Relaxed point defects in KScSSe (R3m)

Each is one defect in a periodic cell, named by the atoms that it adds and removes. Nearby atoms may have rearranged, and its site needn't be the most stable one. Unless it was free, the lattice is the bulk crystal's, which may come from another functional.

One S vacancy (K12S11Sc12Se12, charge +2), loosely relaxed in r2SCAN:
47
Lattice="-7.8188 2.2571 -7.4102 -1.9547 -7.8998 -7.4102 -9.7735 1.1285 7.4102" pbc="T T T"
K -9.765 -5.637 -14.769
Se -11.654 -4.549 -12.348
Sc -9.756 -3.096 -11.11
S -5.897 -5.682 -9.597
S -7.871 -2.259 -9.594
S -11.67 -2.249 -9.606
K -15.663 -4.49 -7.396
K -3.923 -4.546 -7.378
K -9.739 -1.088 -7.363
K -5.896 -1.122 -7.377
K -11.794 -4.466 -7.335
K -7.763 -4.477 -7.324
Se -7.806 -6.776 -5.076
Se -9.774 -3.368 -5.076
Se -5.839 -3.367 -5.05
Se -11.845 -0.064 -5.142
Se -17.646 -3.418 -4.957
Se -13.719 -3.397 -5.047
Se -7.814 0.085 -4.94
Sc -10.043 0.973 -3.709
Sc -5.604 0.994 -3.704
Sc -9.75 -5.625 -3.561
Sc -13.622 -5.649 -3.525
Sc -5.865 -5.638 -3.548
Sc -15.654 -2.261 -3.511
Sc -11.776 -2.311 -3.53
Sc -7.82 -2.252 -3.55
Sc -3.906 -2.248 -3.504
Sc -13.759 1.116 -3.532
S -11.722 -4.517 -2.181
S -7.815 -4.507 -2.2
S -13.707 -1.142 -2.174
S -9.786 -1.098 -2.209
S -5.834 -1.078 -2.191
S -1.934 -1.117 -2.181
S -11.713 2.234 -2.214
S -15.639 2.269 -2.181
K -11.708 0.016 -0.053
K -9.77 -3.415 0.017
K -5.913 -3.409 -0.015
K -3.856 0.012 0.046
K -7.811 -0.074 0.079
Se -11.72 -2.146 2.27
Se -13.581 1.085 2.266
Se -9.75 1.145 2.325
Se -7.85 -2.278 2.358
Sc -9.748 -1.069 3.884

One Sc vacancy (K12S12Sc11Se12, charge -3), relaxed in r2SCAN:
47
Lattice="-7.8188 2.2571 -7.4102 -1.9547 -7.8998 -7.4102 -9.7735 1.1285 7.4102" pbc="T T T"
Sc -9.772 -3.379 -10.962
S -9.777 -5.648 -9.589
S -5.9 -5.635 -9.61
S -11.678 -2.255 -9.6
S -7.827 -2.299 -9.607
K -15.684 -4.498 -7.477
K -3.99 -4.498 -7.373
K -5.887 -1.213 -7.37
K -13.578 -1.072 -7.358
K -9.736 -1.092 -7.38
K -11.701 -4.524 -7.33
K -7.867 -4.549 -7.329
Se -7.739 -6.809 -5.092
Se -3.877 -6.777 -5.061
Se -17.585 -3.386 -5.094
Se -13.706 -3.385 -5.115
Se -5.863 -3.39 -5.062
Se -9.759 -3.306 -5.093
Se -7.808 0.023 -5.06
Se -11.713 0.003 -5.039
Sc -13.58 -5.637 -3.568
Sc -11.69 -2.347 -3.555
Sc -9.78 1.123 -3.553
Sc -5.857 1.122 -3.552
Sc -13.738 1.195 -3.555
Sc -5.963 -5.65 -3.531
Sc -15.638 -2.259 -3.547
Sc -7.869 -2.348 -3.528
Sc -3.904 -2.255 -3.549
S -13.697 -1.143 -2.227
S -9.764 -1.117 -2.159
S -5.833 -1.091 -2.187
S -1.953 -1.134 -2.192
S -11.715 2.252 -2.157
S -11.912 -4.426 -2.115
S -7.622 -4.407 -2.083
S -15.648 2.045 -2.115
K -11.67 -6.743 -0.063
K -9.778 -3.438 -0.07
K -11.787 -0.039 0.001
K -3.851 0.005 0.032
K -7.81 0.024 0.081
Se -11.737 -2.284 2.33
Se -7.827 -2.282 2.293
Se -13.708 1.13 2.329
Se -9.858 1.072 2.286
Sc -9.71 -1.054 3.844

One Sc vacancy (K12S12Sc11Se12, charge -2, atomic moments summing to 0.6 μB), relaxed in r2SCAN:
47
Lattice="-7.8188 2.2571 -7.4102 -1.9547 -7.8998 -7.4102 -9.7735 1.1285 7.4102" pbc="T T T"
Sc -9.766 -3.384 -10.966
S -9.772 -5.64 -9.592
S -5.914 -5.629 -9.602
S -7.828 -2.318 -9.597
S -11.672 -2.246 -9.613
K -15.688 -4.492 -7.479
K -11.708 -4.506 -7.354
K -3.977 -4.499 -7.373
K -5.883 -1.201 -7.366
K -13.593 -1.084 -7.372
K -9.739 -1.09 -7.392
K -7.863 -4.545 -7.32
Se -7.751 -6.85 -5.077
Se -3.903 -6.761 -5.072
Se -17.595 -3.387 -5.099
Se -13.703 -3.39 -5.111
Se -5.857 -3.388 -5.052
Se -9.793 -3.3 -5.09
Se -11.722 0.008 -5.052
Se -7.805 0.015 -5.07
Sc -15.642 -2.266 -3.559
Sc -3.892 -2.244 -3.551
Sc -9.772 1.128 -3.553
Sc -5.86 1.129 -3.558
Sc -13.624 -5.598 -3.516
Sc -5.939 -5.636 -3.502
Sc -11.713 -2.327 -3.541
Sc -7.864 -2.327 -3.526
Sc -13.732 1.143 -3.514
S -13.714 -1.161 -2.211
S -9.775 -1.11 -2.165
S -5.832 -1.092 -2.205
S -1.939 -1.128 -2.195
S -11.712 2.245 -2.159
S -11.9 -4.436 -2.134
S -7.644 -4.414 -2.118
S -15.648 2.058 -2.129
K -11.673 -6.742 -0.056
K -9.777 -3.441 -0.074
K -11.783 -0.033 -0.018
K -7.8 0.002 0.049
K -3.855 -0.001 0.006
Se -11.713 -2.254 2.319
Se -7.824 -2.282 2.302
Se -13.671 1.137 2.32
Se -9.815 1.085 2.324
Sc -9.699 -1.122 3.902

One interstitial S atom (K12S13Sc12Se12, charge -2), relaxed in r2SCAN:
49
Lattice="-7.8188 2.2571 -7.4102 -1.9547 -7.8998 -7.4102 -9.7735 1.1285 7.4102" pbc="T T T"
Sc -9.695 -3.404 -11.073
S -9.748 -5.628 -9.672
S -5.84 -5.571 -9.632
S -11.309 -2.435 -9.582
S -7.744 -2.272 -9.63
K -7.867 -4.54 -7.454
K -15.608 -4.579 -7.411
K -11.706 -4.541 -7.411
K -9.697 -1.119 -7.37
K -13.626 -1.095 -6.881
Se -5.889 -3.403 -5.273
Se -17.487 -3.326 -5.199
Se -7.828 -6.784 -5.103
Se -3.899 -6.759 -5.098
Se -13.65 -3.446 -5.054
Se -9.786 -3.388 -5.103
Se -7.805 0.003 -5.098
Se -11.649 0.042 -5.01
Sc -9.889 -5.711 -3.666
Sc -5.84 1.203 -3.663
Sc -13.739 -5.689 -3.554
Sc -15.624 -2.248 -3.564
Sc -9.701 1.17 -3.565
Sc -5.897 -5.524 -3.459
Sc -11.684 -2.281 -3.539
Sc -7.73 -2.346 -3.461
Sc -13.679 1.173 -3.541
Sc -4.061 -2.347 -3.395
S -8.282 -4.781 -2.178
S -11.812 -4.532 -2.224
S -5.934 -3.428 -2.185
S -13.655 -1.114 -2.222
S -9.743 -1.129 -2.187
S -1.975 -1.139 -2.16
S -5.807 -0.679 -2.171
S -15.693 2.19 -2.226
S -11.713 2.28 -2.187
K -11.696 -6.753 -0.004
K -13.667 -3.385 -0.011
K -9.815 -3.331 0
K -15.629 0.016 -0.01
K -11.762 -0.019 -0.023
K -7.831 0.033 -0.003
K -3.864 0.059 0.042
Se -11.764 -2.242 2.309
Se -13.686 1.089 2.312
Se -9.884 1.063 2.273
Se -7.857 -2.197 2.356
Sc -9.845 -1.156 3.857

One interstitial Se atom (K12S12Sc12Se13, charge -2), loosely relaxed in r2SCAN:
49
Lattice="-7.8188 2.2571 -7.4102 -1.9547 -7.8998 -7.4102 -9.7735 1.1285 7.4102" pbc="T T T"
Sc -9.681 -3.409 -11.115
S -9.729 -5.618 -9.677
S -5.845 -5.573 -9.632
S -11.281 -2.432 -9.64
S -7.754 -2.275 -9.628
K -15.587 -4.546 -7.432
K -11.719 -4.509 -7.433
K -7.858 -4.537 -7.448
K -9.728 -1.118 -7.38
K -13.606 -1.081 -6.675
Se -5.894 -3.402 -5.232
Se -17.458 -3.31 -5.226
Se -7.826 -6.805 -5.125
Se -3.905 -6.771 -5.117
Se -9.804 -3.381 -5.125
Se -7.817 0.003 -5.115
Se -13.652 -3.481 -5.018
Se -11.614 0.066 -4.963
Sc -9.913 -5.727 -3.72
Sc -5.837 1.219 -3.705
Sc -9.678 1.184 -3.553
Sc -13.74 -5.705 -3.544
Sc -5.904 -5.554 -3.477
Sc -11.681 -2.288 -3.524
Sc -7.763 -2.339 -3.476
Sc -15.632 -2.248 -3.547
Sc -13.688 1.177 -3.524
Sc -4.046 -2.334 -3.393
S -8.322 -4.806 -2.247
S -11.812 -4.536 -2.226
S -13.656 -1.117 -2.215
S -9.739 -1.128 -2.185
S -1.975 -1.148 -2.155
S -5.793 -0.654 -2.229
S -15.698 2.194 -2.225
S -11.712 2.286 -2.187
Se -5.957 -3.439 -1.995
K -11.688 -6.749 -0.01
K -13.675 -3.387 -0.004
K -9.773 -3.332 -0.021
K -15.634 0.009 -0.005
K -11.764 -0.019 -0.036
K -7.813 0.01 -0.023
K -3.875 0.03 0.028
Se -9.905 1.054 2.249
Se -11.752 -2.235 2.289
Se -13.675 1.097 2.289
Se -7.882 -2.181 2.384
Sc -9.851 -1.151 3.861

One interstitial K atom (K13S12Sc12Se12, charge +1), relaxed in r2SCAN:
49
Lattice="-7.8188 2.2571 -7.4102 -1.9547 -7.8998 -7.4102 -9.7735 1.1285 7.4102" pbc="T T T"
K -9.751 -5.631 -14.774
Sc -9.782 -3.423 -10.925
S -9.797 -5.659 -9.557
S -5.893 -5.65 -9.613
S -11.731 -2.253 -9.582
S -7.84 -2.28 -9.611
K -3.925 -5.025 -7.466
K -6.314 -0.889 -7.465
K -15.641 -4.501 -7.375
K -7.823 -4.522 -7.385
K -11.7 -4.446 -7.361
K -13.703 -1.145 -7.362
K -9.829 -1.136 -7.363
Se -7.8 -6.753 -5.069
Se -17.62 -3.404 -5.064
Se -13.685 -3.4 -5.071
Se -9.747 -3.381 -5.067
Se -11.731 -0.002 -5.069
Se -3.917 -6.823 -5.008
Se -5.888 -3.4 -5.034
Se -7.866 0.019 -5.009
Sc -15.666 -2.272 -3.576
Sc -11.715 -2.266 -3.572
Sc -13.683 1.144 -3.572
Sc -13.665 -5.627 -3.543
Sc -9.727 -5.619 -3.53
Sc -5.875 -5.649 -3.521
Sc -7.829 -2.262 -3.521
Sc -9.801 1.111 -3.516
Sc -5.898 1.137 -3.515
Sc -3.902 -2.251 -3.425
S -13.695 -1.136 -2.301
S -11.695 -4.51 -2.199
S -7.805 -4.506 -2.166
S -9.76 -1.163 -2.18
S -5.862 -1.134 -2.17
S -1.932 -1.116 -2.155
S -15.617 2.28 -2.197
S -11.748 2.285 -2.181
K -9.76 -3.401 0.036
K -3.941 -0.046 0.045
K -11.257 0.271 -0.043
K -7.748 -0.009 0.05
K -13.658 -1.116 0.539
Se -7.831 -2.249 2.339
Se -11.691 -2.285 2.389
Se -13.685 1.174 2.387
Se -9.718 1.161 2.399
Sc -9.752 -1.12 3.867

One interstitial Sc atom (K12S12Sc13Se12, charge +3), loosely relaxed in r2SCAN:
49
Lattice="-7.8188 2.2571 -7.4102 -1.9547 -7.8998 -7.4102 -9.7735 1.1285 7.4102" pbc="T T T"
K -9.769 -5.644 -14.79
Sc -9.799 -3.507 -10.914
S -9.813 -5.666 -9.561
S -5.908 -5.61 -9.555
S -11.753 -2.313 -9.567
S -7.812 -2.312 -9.551
K -15.604 -4.452 -7.383
K -11.756 -4.494 -7.382
K -3.951 -4.491 -7.374
K -5.871 -1.172 -7.374
K -13.682 -1.13 -7.361
K -9.77 -1.128 -7.384
K -7.866 -4.543 -7.347
Se -7.83 -6.779 -5.067
Se -3.899 -6.769 -5.079
Se -9.783 -3.392 -5.063
Se -5.913 -3.412 -5.075
Se -13.681 -3.344 -5.058
Se -11.717 0.007 -5.103
Se -7.814 0.007 -5.08
Se -17.611 -3.399 -5.033
Sc -5.884 -5.704 -3.564
Sc -11.693 -2.193 -3.559
Sc -7.882 -2.241 -3.562
Sc -13.61 1.128 -3.56
Sc -9.783 1.123 -3.592
Sc -9.646 -5.573 -3.483
Sc -15.65 -2.262 -3.527
Sc -5.983 1.164 -3.504
Sc -4.254 -2.454 -3.382
Sc -13.657 -5.251 -3.343
S -1.948 -1.127 -2.355
S -7.783 -4.493 -2.181
S -13.694 -1.134 -2.218
S -9.757 -1.126 -2.211
S -5.925 -1.122 -2.152
S -11.716 2.271 -2.211
S -11.67 -4.45 -2.131
S -15.553 2.272 -2.132
K -11.728 0 -0.316
K -9.703 -3.387 0.03
K -7.82 -0.032 0.027
K -3.901 0 0.025
Se -11.727 -2.398 2.319
Se -13.804 1.198 2.316
Se -9.645 1.206 2.332
Se -7.78 -2.273 2.351
Sc -11.72 0.003 2.67
Sc -9.422 -1.307 4.066

One interstitial Sc atom (K12S12Sc13Se12, charge +2, atomic moments summing to 0.8 μB), loosely relaxed in r2SCAN:
49
Lattice="-7.8188 2.2571 -7.4102 -1.9547 -7.8998 -7.4102 -9.7735 1.1285 7.4102" pbc="T T T"
K -9.769 -5.644 -14.796
Sc -9.777 -3.489 -10.914
S -9.813 -5.667 -9.564
S -11.752 -2.307 -9.57
S -5.932 -5.607 -9.547
S -7.823 -2.333 -9.545
K -15.606 -4.463 -7.376
K -11.753 -4.476 -7.382
K -3.955 -4.504 -7.389
K -5.881 -1.169 -7.387
K -13.684 -1.129 -7.352
K -9.765 -1.124 -7.386
K -7.87 -4.545 -7.346
Se -7.813 -6.777 -5.065
Se -3.899 -6.77 -5.073
Se -9.775 -3.378 -5.061
Se -5.91 -3.411 -5.072
Se -13.688 -3.347 -5.056
Se -11.716 0.006 -5.092
Se -7.814 0.008 -5.072
Se -17.608 -3.399 -5.043
Sc -5.885 -5.7 -3.561
Sc -11.707 -2.22 -3.558
Sc -7.877 -2.245 -3.559
Sc -13.638 1.13 -3.559
Sc -9.779 1.126 -3.589
Sc -9.666 -5.583 -3.479
Sc -15.646 -2.257 -3.522
Sc -5.953 1.17 -3.503
Sc -13.675 -5.328 -3.359
Sc -4.221 -2.436 -3.394
S -1.958 -1.132 -2.311
S -7.781 -4.492 -2.175
S -13.693 -1.133 -2.213
S -9.758 -1.127 -2.211
S -5.919 -1.126 -2.155
S -11.717 2.271 -2.21
S -11.662 -4.453 -2.132
S -15.549 2.283 -2.132
K -11.731 -0.001 -0.31
K -9.713 -3.384 0.036
K -7.803 -0.039 0.027
K -3.896 0.002 0.024
Se -11.759 -2.402 2.312
Se -13.819 1.174 2.309
Se -9.582 1.241 2.296
Se -7.786 -2.276 2.352
Sc -11.667 0.031 2.668
Sc -9.498 -1.278 4.051

S in place of one K atom (K11S13Sc12Se12, charge +1), relaxed in r2SCAN:
48
Lattice="-7.8188 2.2571 -7.4102 -1.9547 -7.8998 -7.4102 -9.7735 1.1285 7.4102" pbc="T T T"
Se -11.606 -4.72 -12.51
Sc -9.764 -3.321 -10.843
S -5.93 -5.603 -9.719
S -9.776 -5.666 -9.607
S -11.726 -2.271 -9.612
S -7.797 -2.261 -9.625
K -15.688 -4.589 -7.459
K -11.739 -4.508 -7.401
K -7.813 -4.502 -7.421
K -13.671 -1.149 -7.374
K -9.699 -1.006 -7.402
K -5.947 -1.003 -7.393
S -1.985 -7.012 -6.428
Se -7.745 -6.743 -5.123
Se -17.743 -3.585 -5.139
Se -13.765 -3.379 -5.104
Se -9.773 -3.39 -5.12
Se -5.851 -3.41 -5.09
Se -11.705 -0.026 -5.083
Se -7.83 -0.07 -4.998
Sc -13.692 -5.661 -3.589
Sc -9.829 -5.665 -3.593
Sc -11.72 -2.311 -3.605
Sc -7.829 -2.306 -3.56
Sc -3.869 -2.259 -3.568
Sc -13.66 1.174 -3.616
Sc -5.982 -5.531 -3.488
Sc -15.488 -2.134 -3.46
Sc -9.758 0.938 -3.461
Sc -5.905 0.953 -3.479
S -11.747 -4.526 -2.298
S -1.948 -1.117 -2.254
S -15.616 2.259 -2.281
S -11.667 2.294 -2.292
S -7.847 -4.537 -2.179
S -9.788 -1.23 -2.153
S -5.854 -1.208 -2.161
S -13.654 -1.093 -2.174
K -3.83 -0.017 -0.054
K -13.654 -3.451 -0.028
K -9.841 -3.483 0.004
K -11.735 -0.016 0.026
K -7.801 -0.031 0.032
Se -11.728 -2.319 2.345
Se -7.822 -2.291 2.317
Se -13.707 1.095 2.324
Se -9.78 1.116 2.275
Sc -9.768 -1.094 3.845

S in place of one K atom (K11S13Sc12Se12, charge +3), relaxed in r2SCAN:
48
Lattice="-7.8188 2.2571 -7.4102 -1.9547 -7.8998 -7.4102 -9.7735 1.1285 7.4102" pbc="T T T"
S -9.788 -5.64 -13.567
Sc -9.775 -3.259 -10.831
S -9.786 -5.649 -9.725
S -5.877 -5.59 -9.656
S -7.78 -2.294 -9.651
S -11.771 -2.286 -9.647
K -9.78 -1.086 -7.483
K -15.69 -4.601 -7.429
K -11.712 -4.497 -7.379
K -7.839 -4.527 -7.419
K -13.655 -1.111 -7.351
Se -3.752 -6.871 -5.257
Se -17.796 -3.495 -5.252
Se -7.824 0.204 -5.261
Se -7.736 -6.747 -5.095
Se -13.745 -3.375 -5.086
Se -5.897 -3.409 -5.066
Se -9.71 -3.333 -5.101
Se -11.682 0.023 -5.086
Sc -13.663 -5.667 -3.565
Sc -9.86 -5.691 -3.569
Sc -11.689 -2.294 -3.609
Sc -3.882 -2.235 -3.589
Sc -13.694 1.172 -3.609
Sc -6.041 -5.56 -3.426
Sc -7.836 -2.471 -3.43
Sc -15.402 -2.121 -3.424
Sc -9.89 1.066 -3.422
Sc -5.757 1.067 -3.43
S -11.732 -4.523 -2.261
S -15.641 2.256 -2.264
S -13.582 -1.075 -2.175
S -9.728 -1.14 -2.23
S -5.922 -1.149 -2.246
S -1.956 -1.133 -2.243
S -11.722 2.297 -2.221
S -7.877 -4.556 -2.103
K -13.647 -3.394 -0.053
K -3.88 -0.031 -0.082
K -9.869 -3.384 -0.024
K -15.621 0.03 -0.049
K -7.79 0 0.029
K -11.71 0.006 0.053
Se -11.75 -2.299 2.331
Se -7.839 -2.319 2.321
Se -13.725 1.134 2.325
Se -9.766 1.128 2.292
Sc -9.781 -1.105 3.846

S in place of one K atom (K11S13Sc12Se12, charge -3), loosely relaxed in r2SCAN:
48
Lattice="-7.8188 2.2571 -7.4102 -1.9547 -7.8998 -7.4102 -9.7735 1.1285 7.4102" pbc="T T T"
Se -11.696 -4.546 -12.231
Sc -9.777 -3.39 -10.832
S -7.795 -2.204 -9.564
S -5.789 -5.686 -9.547
S -11.709 -2.187 -9.52
S -9.778 -5.64 -9.396
K -3.755 -4.836 -7.371
K -16.236 -4.548 -7.411
K -7.737 -4.485 -7.382
K -11.788 -4.433 -7.372
K -13.661 -1.144 -7.378
K -9.528 -0.785 -7.398
K -6.101 -0.805 -7.397
S -7.851 1.787 -7.418
Se -7.673 -6.776 -5.176
Se -9.722 -3.298 -5.151
Se -13.775 -3.381 -5.139
Se -5.864 -3.37 -5.093
Se -11.666 -0.01 -5.058
Se -17.646 -3.435 -4.835
Se -7.831 0.058 -4.795
Sc -13.695 -5.663 -3.674
Sc -9.744 -5.644 -3.704
Sc -11.756 -2.292 -3.573
Sc -3.905 -2.25 -3.587
Sc -13.665 1.108 -3.615
Sc -5.846 -5.64 -3.498
Sc -15.664 -2.292 -3.498
Sc -7.817 -2.228 -3.503
Sc -9.774 1.095 -3.372
Sc -5.883 1.093 -3.378
S -1.969 -1.117 -2.482
S -11.713 -4.546 -2.416
S -7.843 -4.54 -2.189
S -13.694 -1.158 -2.176
S -9.835 -1.233 -2.076
S -5.777 -1.171 -2.094
S -11.825 2.255 -2.095
K -9.959 -3.753 0.018
K -3.313 -0.063 0.036
K -11.849 -0.034 0.044
K -7.74 -0.092 0.052
Se -9.764 1.121 2.168
Se -7.848 -2.356 2.274
Se -11.727 -2.341 2.308
Se -13.79 1.159 2.31
Sc -9.77 -1.118 3.793
S -7.753 0.01 4.9

S in place of one K atom (K11S13Sc12Se12, charge +2, atomic moments summing to 0.7 μB), relaxed in r2SCAN:
48
Lattice="-7.8188 2.2571 -7.4102 -1.9547 -7.8998 -7.4102 -9.7735 1.1285 7.4102" pbc="T T T"
S -9.731 -5.625 -13.229
Sc -9.781 -3.294 -10.874
S -9.776 -5.647 -9.702
S -5.865 -5.625 -9.632
S -11.744 -2.258 -9.634
S -7.808 -2.273 -9.635
K -15.708 -4.577 -7.465
K -9.773 -1.043 -7.486
K -11.72 -4.49 -7.398
K -7.825 -4.516 -7.418
K -13.671 -1.127 -7.372
Se -3.933 -6.801 -5.161
Se -17.599 -3.398 -5.191
Se -7.85 0.02 -5.176
Se -7.747 -6.757 -5.117
Se -13.747 -3.377 -5.099
Se -5.882 -3.393 -5.076
Se -9.722 -3.326 -5.115
Se -11.714 0.008 -5.085
Sc -13.665 -5.658 -3.584
Sc -9.827 -5.677 -3.596
Sc -11.709 -2.296 -3.606
Sc -3.874 -2.236 -3.597
Sc -13.707 1.165 -3.606
Sc -5.968 -5.581 -3.479
Sc -7.814 -2.39 -3.473
Sc -9.885 1.071 -3.459
Sc -5.778 1.075 -3.455
Sc -15.484 -2.167 -3.447
S -11.724 -4.526 -2.287
S -1.949 -1.125 -2.279
S -15.647 2.262 -2.288
S -7.845 -4.532 -2.162
S -13.636 -1.102 -2.192
S -9.762 -1.144 -2.215
S -5.875 -1.145 -2.222
S -11.738 2.27 -2.208
K -9.86 -3.415 -0.051
K -3.836 -0.042 -0.07
K -15.653 0.066 -0.057
K -13.628 -3.433 -0.049
K -11.733 -0.008 0.031
K -7.796 -0.009 0.012
Se -11.742 -2.302 2.312
Se -7.842 -2.316 2.311
Se -13.728 1.141 2.31
Se -9.766 1.13 2.273
Sc -9.78 -1.11 3.829

S in place of one Sc atom (K12S13Sc11Se12, charge +1), loosely relaxed in r2SCAN:
48
Lattice="-7.8188 2.2571 -7.4102 -1.9547 -7.8998 -7.4102 -9.7735 1.1285 7.4102" pbc="T T T"
Sc -9.777 -3.408 -10.98
S -9.785 -5.662 -9.617
S -5.905 -5.645 -9.578
S -7.835 -2.306 -9.58
S -11.675 -2.236 -9.592
K -19.527 -4.517 -7.406
K -15.676 -4.498 -7.427
K -11.768 -4.505 -7.44
K -7.8 -4.514 -7.422
K -13.656 -1.12 -7.356
K -9.773 -1.125 -7.393
K -3.925 -4.503 -7.325
K -5.854 -1.164 -7.326
Se -3.969 -6.777 -5.064
Se -17.609 -3.404 -5.084
Se -13.69 -3.397 -5.06
Se -7.841 -0.066 -5.059
Se -7.961 -6.69 -4.982
Se -9.767 -3.569 -4.983
Se -5.847 -3.389 -5.045
Se -11.761 -0.027 -5.049
S -9.75 -5.644 -3.949
Sc -15.672 -2.286 -3.559
Sc -3.846 -2.228 -3.564
Sc -5.873 1.126 -3.57
Sc -9.811 1.095 -3.543
Sc -13.716 -5.575 -3.443
Sc -5.811 -5.567 -3.446
Sc -11.821 -2.296 -3.437
Sc -7.717 -2.274 -3.446
Sc -13.754 1.053 -3.436
S -7.709 -4.466 -2.168
S -9.778 -1.158 -2.195
S -5.813 -1.107 -2.184
S -1.934 -1.127 -2.176
S -11.748 2.247 -2.195
S -11.847 -4.463 -2.143
S -13.724 -1.162 -2.149
S -15.642 2.115 -2.141
K -9.768 -3.446 -0.018
K -7.823 -0.056 -0.027
K -11.712 0 -0.005
K -3.9 -0.018 0.017
Se -11.666 -2.216 2.34
Se -13.61 1.147 2.335
Se -7.824 -2.273 2.35
Se -9.61 1.214 2.426
Sc -9.72 -1.203 3.968

S in place of one Sc atom (K12S13Sc11Se12, charge -1), relaxed in r2SCAN:
48
Lattice="-7.8188 2.2571 -7.4102 -1.9547 -7.8998 -7.4102 -9.7735 1.1285 7.4102" pbc="T T T"
Sc -9.771 -3.396 -10.952
S -9.778 -5.648 -9.59
S -5.913 -5.632 -9.586
S -7.829 -2.302 -9.586
S -11.654 -2.242 -9.553
K -15.681 -4.494 -7.443
K -11.709 -4.541 -7.351
K -7.831 -4.525 -7.39
K -9.745 -1.054 -7.401
K -3.986 -4.512 -7.318
K -5.896 -1.19 -7.321
K -13.6 -1.079 -7.319
Se -7.624 -6.794 -5.087
Se -17.604 -3.395 -5.081
Se -13.688 -3.385 -5.071
Se -9.702 -3.223 -5.08
Se -3.925 -6.774 -5.026
S -9.721 -5.614 -4.953
Se -5.85 -3.378 -5.005
Se -11.742 -0.016 -5.003
Se -7.827 -0.024 -5.027
Sc -15.672 -2.277 -3.556
Sc -13.674 -5.591 -3.479
Sc -3.865 -2.234 -3.537
Sc -9.796 1.109 -3.505
Sc -5.871 1.134 -3.543
Sc -5.836 -5.567 -3.396
Sc -11.797 -2.314 -3.428
Sc -7.732 -2.278 -3.392
Sc -13.76 1.103 -3.436
S -13.741 -1.157 -2.168
S -1.943 -1.127 -2.165
S -11.903 -4.43 -2.115
S -7.624 -4.408 -2.078
S -9.775 -1.127 -2.131
S -5.811 -1.074 -2.141
S -15.647 2.063 -2.118
S -11.722 2.249 -2.134
K -11.679 -6.744 -0.029
K -9.774 -3.446 -0.035
K -11.829 -0.06 -0.014
K -3.821 -0.019 0.007
K -7.825 0.029 0.063
Se -7.818 -2.266 2.338
Se -10.004 1.004 2.292
Se -11.72 -2.275 2.353
Se -13.695 1.141 2.354
Sc -9.718 -1.143 3.926

S in place of one Sc atom (K12S13Sc11Se12, charge -3), loosely relaxed in r2SCAN:
48
Lattice="-7.8188 2.2571 -7.4102 -1.9547 -7.8998 -7.4102 -9.7735 1.1285 7.4102" pbc="T T T"
Sc -9.786 -3.407 -10.985
S -7.871 -2.274 -9.652
S -9.778 -5.629 -9.604
S -5.917 -5.597 -9.643
S -11.668 -2.239 -9.61
K -7.887 -4.488 -7.371
K -4.065 -4.511 -7.412
K -9.738 -1.03 -7.391
K -15.48 -4.473 -7.279
K -11.678 -4.487 -7.339
K -13.555 -1.01 -7.342
K -5.852 -1.338 -7.22
Se -7.608 -6.769 -5.258
Se -3.861 -6.788 -5.087
Se -17.576 -3.367 -5.104
Se -13.667 -3.309 -5.085
Se -9.771 -3.26 -5.099
Se -7.802 0.045 -5.079
Se -5.873 -3.408 -5.048
Se -11.752 0.07 -5.007
Sc -13.607 -5.588 -3.57
Sc -5.917 -5.645 -3.554
Sc -7.874 -2.313 -3.552
Sc -15.637 -2.178 -3.559
Sc -3.95 -2.245 -3.552
Sc -9.795 1.123 -3.571
Sc -5.868 1.147 -3.564
Sc -11.696 -2.268 -3.541
Sc -13.84 1.44 -3.48
S -9.234 -6.734 -2.341
S -2.001 -1.123 -2.265
S -13.719 -1.056 -2.23
S -9.753 -1.105 -2.155
S -5.847 -1.073 -2.202
S -11.675 2.281 -2.161
S -11.972 -4.372 -2.125
S -7.529 -4.352 -2.101
S -16.05 1.595 -2.013
K -11.65 -6.705 -0.086
K -9.757 -3.498 -0.134
K -11.784 -0.029 -0.039
K -3.797 -0.01 -0.045
K -7.801 0.065 0.059
Se -11.843 -2.328 2.229
Se -7.857 -2.22 2.254
Se -13.714 1.143 2.324
Se -9.886 1.097 2.259
Sc -9.941 -1.126 3.617

S in place of one Sc atom (K12S13Sc11Se12, charge -2, atomic moments summing to 0.7 μB), loosely relaxed in r2SCAN:
48
Lattice="-7.8188 2.2571 -7.4102 -1.9547 -7.8998 -7.4102 -9.7735 1.1285 7.4102" pbc="T T T"
Sc -9.784 -3.399 -10.974
S -9.779 -5.624 -9.6
S -5.923 -5.602 -9.633
S -11.665 -2.231 -9.592
S -7.858 -2.25 -9.642
K -15.609 -4.486 -7.39
K -7.887 -4.478 -7.379
K -4.046 -4.502 -7.412
K -9.757 -1.056 -7.377
K -11.692 -4.502 -7.315
K -5.879 -1.306 -7.267
K -13.566 -1.024 -7.321
Se -7.635 -6.769 -5.166
Se -3.907 -6.765 -5.071
Se -17.593 -3.361 -5.111
Se -13.701 -3.345 -5.106
Se -9.768 -3.29 -5.086
Se -7.813 0.048 -5.083
Se -5.877 -3.405 -5.046
Se -11.737 0.056 -5.014
Sc -13.615 -5.602 -3.57
Sc -7.881 -2.291 -3.559
Sc -15.643 -2.206 -3.57
Sc -3.961 -2.221 -3.553
Sc -9.773 1.132 -3.55
Sc -5.868 1.149 -3.564
Sc -5.854 -5.598 -3.468
Sc -11.699 -2.324 -3.544
Sc -13.694 1.268 -3.485
S -9.121 -6.702 -2.765
S -13.703 -1.093 -2.224
S -9.765 -1.103 -2.17
S -5.857 -1.069 -2.196
S -2.003 -1.128 -2.236
S -11.939 -4.415 -2.118
S -7.533 -4.335 -2.076
S -11.662 2.266 -2.134
S -15.933 1.768 -2.041
K -9.771 -3.427 -0.09
K -11.732 -6.7 -0.034
K -11.785 -0.035 -0.013
K -3.843 0.002 -0.045
K -7.824 0.053 0.058
Se -11.839 -2.321 2.256
Se -7.838 -2.213 2.299
Se -13.727 1.15 2.315
Se -9.892 1.076 2.281
Sc -9.951 -1.133 3.662
